Relaxed crystal structures

Li3Lu3Mo2O12 (Ia-3d), relaxed in r2SCAN+U:
{"group": "Ia-3d", "cell": {"a": 12.038}, "sites": [["Lu", "24c", 0.125, 0, 0.25], ["Mo", "16a", 0, 0, 0], ["Li", "24d", 0.375, 0, 0.25], ["O", "96h", -0.0274, 0.0562, 0.1466]]}

Cd3Ge3Mo2O12 (Ia-3d), relaxed in r2SCAN+U:
{"group": "Ia-3d", "cell": {"a": 12.501}, "sites": [["Cd", "24c", 0.125, 0, 0.25], ["Mo", "16a", 0, 0, 0], ["Ge", "24d", 0.375, 0, 0.25], ["O", "96h", -0.0338, 0.0544, 0.157]]}

Lu3Ga3Mo2O12 (Ia-3d), relaxed in r2SCAN+U:
{"group": "Ia-3d", "cell": {"a": 12.409}, "sites": [["Lu", "24c", 0.125, 0, 0.25], ["Mo", "16a", 0, 0, 0], ["Ga", "24d", 0.375, 0, 0.25], ["O", "96h", -0.0269, 0.062, 0.1569]]}

Lu3BiMo2O12 (P2/c), relaxed in r2SCAN+U:
{"group": "P2/c", "cell": {"a": 7.623, "b": 5.338, "c": 11.181, "beta": 103.82}, "sites": [["Bi", "2e", 0, 0.7371, 0.25], ["Lu", "2f", 0.5, 0.6822, 0.25], ["Lu", "4g", 0.2076, 0.1778, 0.0817], ["Mo", "4g", 0.2853, 0.2584, 0.3915], ["O", "4g", 0.1653, 0.5338, 0.4362], ["O", "4g", 0.5128, 0.3585, 0.388], ["O", "4g", 0.2967, -0.0067, 0.2727], ["O", "4g", 0.3727, 0.1525, 0.5526], ["O", "4g", 0.0667, 0.0571, 0.4034], ["O", "4g", 0.22, 0.4632, 0.2256]]}

Lu2BiGa3Mo2O12 (I41/acd), relaxed in r2SCAN+U:
{"group": "I4_1/acd", "origin": 2, "cell": {"a": 12.485, "c": 12.628}, "sites": [["Bi", "8b", 0, 0.25, 0.125], ["Lu", "16e", 0.1255, 0, 0.25], ["Mo", "16c", 0, 0, 0], ["Ga", "8a", 0, 0.25, 0.375], ["Ga", "16e", 0.3737, 0, 0.25], ["O", "32g", -0.0262, 0.055, 0.1566], ["O", "32g", 0.1571, -0.0254, 0.0598], ["O", "32g", 0.065, 0.1547, -0.0327]]}

Lu3BiMo2O12 (P2/c), relaxed in r2SCAN+U:
{"group": "P2/c", "cell": {"a": 7.601, "b": 5.309, "c": 11.329, "beta": 104.61}, "sites": [["Lu", "2e", 0, 0.7397, 0.25], ["Bi", "2f", 0.5, 0.6876, 0.25], ["Lu", "4g", 0.197, 0.1873, 0.0775], ["Mo", "4g", 0.2761, 0.2525, 0.3872], ["O", "4g", 0.154, 0.5275, 0.4303], ["O", "4g", 0.508, 0.3434, 0.3892], ["O", "4g", 0.2793, -0.01, 0.2677], ["O", "4g", 0.3599, 0.1423, 0.5465], ["O", "4g", 0.0593, 0.0329, 0.397], ["O", "4g", 0.2051, 0.4618, 0.2245]]}

Lu3BiMo2O12 (P21/c), relaxed in r2SCAN+U:
{"group": "P2_1/c", "cell": {"a": 7.611, "b": 10.63, "c": 11.345, "beta": 104.6}, "sites": [["Bi", "4e", 0.5154, 0.0938, 0.2583], ["Lu", "4e", -0.0007, 0.1209, 0.2534], ["Lu", "4e", 0.1965, 0.8444, 0.0764], ["Lu", "4e", 0.1975, 0.3427, 0.0781], ["Mo", "4e", 0.2719, 0.8775, 0.3844], ["Mo", "4e", 0.2803, 0.3754, 0.3897], ["O", "4e", 0.1545, 0.015, 0.4317], ["O", "4e", 0.1563, 0.5138, 0.4281], ["O", "4e", 0.5056, 0.9206, 0.3895], ["O", "4e", 0.509, 0.4228, 0.3879], ["O", "4e", 0.2791, 0.7439, 0.266], ["O", "4e", 0.2766, 0.248, 0.269], ["O", "4e", 0.3555, 0.8226, 0.5471], ["O", "4e", 0.3638, 0.3187, 0.5451], ["O", "4e", 0.0597, 0.767, 0.3945], ["O", "4e", 0.0586, 0.2665, 0.4002], ["O", "4e", 0.1967, 0.9765, 0.2268], ["O", "4e", 0.2105, 0.4864, 0.2198]]}

Lu7BiMo4O24 (P2), relaxed in r2SCAN+U:
{"group": "P2", "cell": {"a": 7.562, "b": 5.276, "c": 11.267, "beta": 104.73}, "sites": [["Bi", "1c", 0.5, 0.6844, 0], ["Lu", "1d", 0.5, 0.3169, 0.5], ["Lu", "1a", 0, 0.7403, 0], ["Lu", "1b", 0, 0.2636, 0.5], ["Lu", "2e", 0.1972, 0.1874, 0.8263], ["Lu", "2e", 0.1995, 0.814, 0.3301], ["Mo", "2e", 0.2769, 0.2524, 0.1399], ["Mo", "2e", 0.2812, 0.7461, 0.636], ["O", "2e", 0.1535, 0.5292, 0.1807], ["O", "2e", 0.5099, 0.3434, 0.1405], ["O", "2e", 0.2784, 0.9904, 0.018], ["O", "2e", 0.363, 0.1507, 0.3021], ["O", "2e", 0.0612, 0.0327, 0.1494], ["O", "2e", 0.2059, 0.462, 0.9747], ["O", "2e", 0.1505, 0.4767, 0.6797], ["O", "2e", 0.5112, 0.6421, 0.6369], ["O", "2e", 0.2902, 0.012, 0.5199], ["O", "2e", 0.3655, 0.8577, 0.7948], ["O", "2e", 0.0594, 0.9663, 0.6444], ["O", "2e", 0.2141, 0.5291, 0.4748]]}

Lu7BiMo4O24 (C2), relaxed in r2SCAN+U:
{"group": "C2", "cell": {"a": 16.209, "b": 10.917, "c": 5.3, "beta": 108.46}, "sites": [["Bi", "2a", 0, 0.6056, 0], ["Lu", "2b", 0, 0.3908, 0.5], ["Lu", "2a", 0, 0.1383, 0], ["Lu", "2b", 0, 0.8694, 0.5], ["Lu", "4c", 0.1694, 0.3826, 0.125], ["Lu", "4c", 0.1718, 0.6141, 0.6289], ["Mo", "4c", 0.1551, 0.141, 0.6881], ["Mo", "4c", 0.1546, 0.8615, 0.1991], ["O", "4c", 0.0797, 0.033, 0.7391], ["O", "4c", 0.0787, 0.9734, 0.2399], ["O", "4c", 0.0941, 0.5167, 0.8221], ["O", "4c", 0.0918, 0.4784, 0.3267], ["O", "4c", 0.0722, 0.2673, 0.8351], ["O", "4c", 0.0789, 0.743, 0.3627], ["O", "4c", 0.1024, 0.219, 0.3791], ["O", "4c", 0.1048, 0.7853, 0.8901], ["O", "4c", 0.2369, 0.0488, 0.6141], ["O", "4c", 0.2374, 0.9499, 0.117], ["O", "4c", 0.2287, 0.2035, 0.9975], ["O", "4c", 0.2355, 0.7923, 0.4915]]}

Lu7BiMo4O24 (P1), relaxed in r2SCAN+U:
{"group": "P1", "cell": {"a": 7.548, "b": 5.266, "c": 11.295, "alpha": 90, "beta": 104.67, "gamma": 89.63}, "sites": [["Bi", "1a", 0.193, 0.1987, 0.0803], ["Lu", "1a", 0.8021, 0.1889, 0.4211], ["Lu", "1a", 0.7998, 0.8029, 0.9182], ["Lu", "1a", 0.1991, 0.813, 0.5791], ["Lu", "1a", -0.0031, 0.7342, 0.2544], ["Lu", "1a", 0.0007, 0.264, 0.7459], ["Lu", "1a", 0.5052, 0.6856, 0.2533], ["Lu", "1a", 0.5003, 0.3192, 0.749], ["Mo", "1a", 0.2864, 0.2544, 0.3935], ["Mo", "1a", 0.7168, 0.2498, 0.1089], ["Mo", "1a", 0.7172, 0.7465, 0.6103], ["Mo", "1a", 0.2806, 0.7487, 0.8851], ["O", "1a", 0.1489, 0.5205, 0.4329], ["O", "1a", 0.8567, 0.5102, 0.0706], ["O", "1a", 0.8501, 0.4765, 0.569], ["O", "1a", 0.1418, 0.4841, 0.9212], ["O", "1a", 0.5139, 0.3612, 0.3903], ["O", "1a", 0.4933, 0.3719, 0.1121], ["O", "1a", 0.4875, 0.6408, 0.6084], ["O", "1a", 0.513, 0.6384, 0.8844], ["O", "1a", 0.2949, 0.9899, 0.277], ["O", "1a", 0.7069, 0.9924, 0.2305], ["O", "1a", 0.7077, 0.0061, 0.7286], ["O", "1a", 0.2919, 0.0137, 0.7684], ["O", "1a", 0.3698, 0.1478, 0.5517], ["O", "1a", 0.6325, 0.1455, 0.95], ["O", "1a", 0.6345, 0.8524, 0.4497], ["O", "1a", 0.3676, 0.8417, 0.0459], ["O", "1a", 0.0614, 0.0327, 0.3973], ["O", "1a", 0.9318, 0.0136, 0.1032], ["O", "1a", 0.9384, 0.9668, 0.6022], ["O", "1a", 0.0549, 0.9602, 0.8866], ["O", "1a", 0.219, 0.4807, 0.2311], ["O", "1a", 0.7862, 0.4726, 0.2763], ["O", "1a", 0.783, 0.5239, 0.7721], ["O", "1a", 0.2167, 0.5284, 0.7219]]}

Lu7BiMo4O24 (P1), relaxed in r2SCAN+U:
{"group": "P1", "cell": {"a": 9.806, "b": 9.847, "c": 5.292, "alpha": 74.6, "beta": 105.67, "gamma": 112.21}, "sites": [["Bi", "1a", 0.549, 0.226, 0.3732], ["Lu", "1a", 0.2153, 0.5488, 0.1212], ["Lu", "1a", 0.4483, 0.7798, 0.6276], ["Lu", "1a", 0.789, 0.4545, 0.8788], ["Lu", "1a", 0.1342, 0.1351, 0.2478], ["Lu", "1a", 0.8635, 0.8626, 0.7529], ["Lu", "1a", 0.6054, 0.6113, 0.2509], ["Lu", "1a", 0.3881, 0.396, 0.7488], ["Mo", "1a", 0.2898, 0.9727, 0.9328], ["Mo", "1a", 0.9878, 0.2941, 0.5575], ["Mo", "1a", 0.7062, 0.0129, 0.0671], ["Mo", "1a", 0.0169, 0.7058, 0.4386], ["O", "1a", 0.1096, 0.9489, 0.9881], ["O", "1a", 0.9523, 0.1097, 0.5091], ["O", "1a", 0.8892, 0.0435, 0.0056], ["O", "1a", 0.048, 0.8895, 0.4839], ["O", "1a", 0.6137, 0.4346, 0.0785], ["O", "1a", 0.4275, 0.6125, 0.4195], ["O", "1a", 0.388, 0.5715, 0.9215], ["O", "1a", 0.569, 0.3949, 0.5814], ["O", "1a", 0.3361, 0.2001, 0.0838], ["O", "1a", 0.196, 0.3371, 0.4144], ["O", "1a", 0.6647, 0.8006, 0.9207], ["O", "1a", 0.8047, 0.6634, 0.5795], ["O", "1a", 0.3186, 0.1107, 0.6322], ["O", "1a", 0.1189, 0.3255, 0.8682], ["O", "1a", 0.6762, 0.8902, 0.3822], ["O", "1a", 0.8887, 0.673, 0.1276], ["O", "1a", 0.2762, 0.8028, 0.8499], ["O", "1a", 0.826, 0.2978, 0.6437], ["O", "1a", 0.7234, 0.1918, 0.1125], ["O", "1a", 0.1839, 0.7056, 0.3611], ["O", "1a", 0.4191, 0.9622, 0.2427], ["O", "1a", 0.9772, 0.4311, 0.2496], ["O", "1a", 0.5494, 0.0022, 0.7946], ["O", "1a", 0.0237, 0.5684, 0.7455]]}

Lu3BiMo2O12 (C2), relaxed in r2SCAN+U:
{"group": "C2", "cell": {"a": 16.455, "b": 11.017, "c": 5.332, "beta": 108.89}, "sites": [["Lu", "2a", 0, 0.611, 0], ["Lu", "2b", 0, 0.3875, 0.5], ["Lu", "2a", 0, 0.13, 0], ["Lu", "2b", 0, 0.8617, 0.5], ["Bi", "4c", 0.1612, 0.3843, 0.1254], ["Lu", "4c", 0.1655, 0.6188, 0.6263], ["Mo", "4c", 0.1562, 0.1317, 0.6859], ["Mo", "4c", 0.1539, 0.8597, 0.183], ["O", "4c", 0.0797, 0.028, 0.7408], ["O", "4c", 0.0768, 0.9644, 0.2388], ["O", "4c", 0.0903, 0.5217, 0.8301], ["O", "4c", 0.0877, 0.481, 0.3325], ["O", "4c", 0.0675, 0.2657, 0.8385], ["O", "4c", 0.0673, 0.7308, 0.3312], ["O", "4c", 0.1017, 0.217, 0.3885], ["O", "4c", 0.1079, 0.7804, 0.8723], ["O", "4c", 0.2334, 0.0485, 0.589], ["O", "4c", 0.2348, 0.9524, 0.1294], ["O", "4c", 0.228, 0.1912, 0.9901], ["O", "4c", 0.2241, 0.7795, 0.4618]]}

Lu3BiMo2O12 (P2), relaxed in r2SCAN+U:
{"group": "P2", "cell": {"a": 7.608, "b": 5.327, "c": 11.255, "beta": 104.29}, "sites": [["Bi", "1c", 0.5, 0.6903, 0], ["Lu", "1d", 0.5, 0.3171, 0.5], ["Lu", "1a", 0, 0.7392, 0], ["Bi", "1b", 0, 0.2613, 0.5], ["Lu", "2e", 0.2023, 0.1805, 0.8299], ["Lu", "2e", 0.203, 0.8167, 0.329], ["Mo", "2e", 0.2741, 0.2554, 0.139], ["Mo", "2e", 0.2872, 0.7436, 0.6392], ["O", "2e", 0.1545, 0.5333, 0.1809], ["O", "2e", 0.5052, 0.339, 0.1379], ["O", "2e", 0.2793, 0.9865, 0.0173], ["O", "2e", 0.3582, 0.1553, 0.3019], ["O", "2e", 0.0613, 0.037, 0.1474], ["O", "2e", 0.203, 0.4578, 0.9747], ["O", "2e", 0.1661, 0.4715, 0.6862], ["O", "2e", 0.515, 0.6379, 0.6393], ["O", "2e", 0.2974, 0.0071, 0.5226], ["O", "2e", 0.375, 0.8605, 0.7969], ["O", "2e", 0.0648, 0.9475, 0.6522], ["O", "2e", 0.2206, 0.5367, 0.4757]]}

Lu3BiMo2O12 (P-1), relaxed in r2SCAN+U:
{"group": "P-1", "cell": {"a": 7.465, "b": 8.033, "c": 8.044, "alpha": 103.72, "beta": 102.94, "gamma": 90.34}, "sites": [["Lu", "2i", 0.1561, 0.4002, 0.1259], ["Lu", "2i", 0.1641, 0.9176, 0.1543], ["Lu", "2i", 0.339, 0.5873, 0.8516], ["Bi", "2i", 0.3398, 0.085, 0.8428], ["Mo", "2i", 0.0272, 0.2979, 0.5055], ["Mo", "2i", 0.4754, 0.7051, 0.5078], ["O", "2i", 0.01, 0.4725, 0.3454], ["O", "2i", 0.0195, 0.1429, 0.3077], ["O", "2i", 0.0316, 0.815, 0.3502], ["O", "2i", 0.1303, 0.1239, 0.9947], ["O", "2i", 0.1379, 0.6284, 0.019], ["O", "2i", 0.2742, 0.3374, 0.5934], ["O", "2i", 0.2738, 0.7017, 0.6001], ["O", "2i", 0.3774, 0.3649, 0.9701], ["O", "2i", 0.3776, 0.8718, 0.9842], ["O", "2i", 0.381, 0.1412, 0.3179], ["O", "2i", 0.3958, 0.8138, 0.3441], ["O", "2i", 0.4209, 0.4746, 0.3397]]}
